Relaxed point defects in Cd3Te2Se (Cc)

Each is one defect in a periodic cell, named by the atoms that it adds and removes. Nearby atoms may have rearranged, and its site needn't be the most stable one. Unless it was free, the lattice is the bulk crystal's, which may come from another functional.

Na in place of one Cd atom (Cd23NaSe8Te16, charge +1), loosely relaxed in r2SCAN+rVV10:
48
Lattice="-6.4986 6.7651 7.3593 -6.4986 -6.7651 7.3593 9.1191 6.7651 7.3632" pbc="T T T"
Cd -1.367 -1.076 3.668
Cd -1.145 3.219 3.677
Se -2.537 1.142 4.612
Te 1.347 3.657 4.872
Cd -2.655 1.228 7.255
Cd -2.243 5.248 7.269
Cd -6.307 -1.375 7.527
Cd 5.412 5.644 7.489
Cd -2.605 -3.028 7.553
Cd 1.297 3.617 7.686
Te -6.933 -4.063 8.299
Te -0.046 1.249 8.343
Se -3.841 -0.863 8.37
Te 3.989 3.387 8.369
Te -4.037 3.451 8.357
Se 7.847 5.639 8.411
Se -0.011 5.817 8.456
Cd -3.878 -0.901 11.021
Cd 0.244 1.072 11.133
Cd -7.679 1.159 11.215
Cd 3.901 3.241 11.165
Cd -3.884 3.379 11.18
Cd -0.006 5.839 11.163
Cd -0.004 10.101 11.202
Cd 4.026 7.937 11.288
Cd -3.865 8.103 11.367
Te -9.095 -1.206 11.892
Te -1.266 -1.081 12.048
Se 2.697 1.084 11.993
Se -5.154 1.202 12.036
Te -1.171 3.408 11.981
Te -5.191 5.718 12.018
Se -1.307 7.946 12.039
Te -9.078 3.407 12.122
Te 2.649 5.617 12.07
Te 2.649 10.238 12.121
Na -12.124 -0.465 14.143
Cd -1.886 3.462 14.625
Cd -5.203 1.086 14.684
Cd -1.302 7.841 14.698
Cd -5.201 5.73 14.821
Cd 2.286 10.092 14.958
Se -2.635 5.721 15.62
Te -6.462 3.376 15.749
Te -2.578 1.092 15.803
Te 1.304 7.63 15.765
Te -10.798 1.647 15.88
Cd -2.681 5.763 18.247

Na in place of one Cd atom (Cd47NaSe16Te32, charge -1), relaxed in r2SCAN+rVV10:
96
Lattice="5.1883 0 -14.7205 -15.6176 0 -0.0039 -7.8088 13.5302 -0.002" pbc="T T T"
Cd -10.478 1.049 -14.705
Cd -14.298 7.807 -14.719
Cd -6.459 7.788 -14.699
Cd -6.476 3.511 -14.56
Cd 1.276 3.49 -14.579
Cd -2.467 5.634 -14.579
Cd -10.492 10.257 -14.572
Cd -2.609 10.299 -14.596
Cd -14.207 12.422 -14.576
Cd -6.393 12.374 -14.575
Na -10.092 5.6 -14.535
Te 0.016 1.117 -13.719
Te -7.807 1.162 -13.726
Te -11.722 3.318 -13.717
Te -3.812 3.318 -13.712
Se 0.036 5.684 -13.718
Te -11.698 7.911 -13.744
Te -3.825 7.931 -13.704
Te -15.578 10.123 -13.724
Te -7.795 10.089 -13.735
Se -3.886 12.429 -13.71
Se -11.701 12.46 -13.711
Se -7.562 5.685 -13.623
Cd 0.016 5.744 -11.056
Cd -11.729 12.514 -11.053
Cd -3.92 12.495 -11.052
Cd -11.768 3.218 -10.956
Cd -7.768 5.752 -11.015
Cd -11.613 7.917 -10.974
Cd 0.122 1.118 -10.911
Cd -7.702 1.156 -10.917
Cd -3.915 3.249 -10.908
Cd -3.766 7.899 -10.896
Cd -15.64 10.03 -10.924
Cd -7.851 9.998 -10.933
Se -5.189 1.091 -10.032
Se 2.62 1.056 -10.014
Te -9.096 3.443 -10.049
Te -1.248 3.425 -10.037
Te -12.972 5.616 -10.049
Te -5.14 5.616 -10
Se -9.105 7.842 -10.037
Se -1.255 7.852 -10.029
Te -12.982 10.207 -10.034
Te -5.185 10.182 -10.036
Te -16.899 12.392 -10.038
Te -9.092 12.373 -10.034
Cd -13.026 1.005 -7.364
Cd -5.217 1.025 -7.365
Cd -16.917 7.786 -7.366
Cd -9.14 7.784 -7.383
Cd -9.155 3.514 -7.252
Cd -1.317 3.515 -7.227
Cd -12.895 5.634 -7.246
Cd -5.088 5.629 -7.2
Cd -13.045 10.287 -7.235
Cd -5.239 10.271 -7.228
Cd -16.801 12.397 -7.225
Cd -8.994 12.395 -7.22
Te -10.39 1.143 -6.352
Te -14.267 3.327 -6.375
Te -6.491 3.335 -6.357
Se -2.58 5.681 -6.368
Te -14.28 7.918 -6.365
Te -6.504 7.907 -6.353
Te -18.19 10.1 -6.358
Te -10.382 10.102 -6.351
Te -2.58 1.148 -6.35
Se -10.393 5.68 -6.34
Se -6.488 12.436 -6.337
Se -14.294 12.454 -6.345
Cd -10.44 5.738 -3.668
Cd -2.609 5.747 -3.701
Cd -14.33 12.489 -3.675
Cd -6.519 12.526 -3.668
Cd -14.377 3.306 -3.564
Cd -10.309 1.148 -3.534
Cd -2.471 1.143 -3.526
Cd -6.542 3.244 -3.547
Cd -14.222 7.838 -3.546
Cd -6.396 7.905 -3.537
Cd -18.232 10.01 -3.541
Cd -10.457 10.001 -3.542
Se -7.793 1.073 -2.679
Se 0.036 1.098 -2.661
Te -11.7 3.427 -2.661
Te -3.885 3.43 -2.679
Te -15.644 5.617 -2.706
Te -7.793 5.618 -2.674
Se -11.702 7.845 -2.657
Se -3.893 7.85 -2.674
Te -15.569 10.176 -2.672
Te -7.785 10.202 -2.684
Te -19.495 12.38 -2.674
Te -11.685 12.387 -2.675
Cd -7.789 0.996 -0.016

One interstitial Cu atom (Cd6CuSe2Te4), relaxed in r2SCAN+rVV10 with the lattice free:
13
Lattice="2.6205 0.0043 -7.4967 -7.8837 0.0073 -0.0001 3.9355 6.8313 -0.0068" pbc="T T T"
Cd 2.616 1.051 -7.494
Cd -1.281 3.429 -7.368
Cd 2.68 5.674 -7.339
Se 5.304 5.696 -6.574
Te -2.612 1.126 -6.442
Te 1.355 3.36 -6.418
Cd -2.657 5.904 -3.847
Cd -2.47 1.116 -3.603
Cd 1.278 3.256 -3.594
Te -3.865 3.496 -2.762
Se 0.014 1.13 -2.667
Te 0.019 5.687 -2.722
Cu 2.226 4.951 -1.429
